Relaxed surfaces of Cs2AgSb (Cmcm)

Miller indices refer to the conventional cell with roughly a = 11.4 Å, b = 8.8 Å, c = 6.7 Å. A slab's termination, or an adsorbate's site, needn't be the most stable one. Unless it was free, the lattice is the bulk crystal's, which may come from another functional.

A (110) slab (4 Ag, 8 Cs and 4 Sb atoms), relaxed in r2SCAN:
16
Lattice="6.864 0 0 0 7.2173 0 0 0 29.9586" pbc="T T F"
Cs 5.148 0.346 8.739
Sb 5.148 3.781 10.041
Cs 1.716 5.287 10.18
Ag 3.46 2.337 11.583
Ag 6.836 2.337 11.583
Cs 5.148 6.248 12.933
Sb 1.716 0.943 13.093
Cs 1.716 4.509 14.8
Cs 5.148 2.155 15.159
Sb 5.148 5.721 16.865
Cs 1.716 0.416 17.026
Ag 0.028 4.327 18.376
Ag 3.404 4.327 18.376
Cs 5.148 1.377 19.779
Sb 1.716 2.883 19.917
Cs 1.716 6.318 21.22
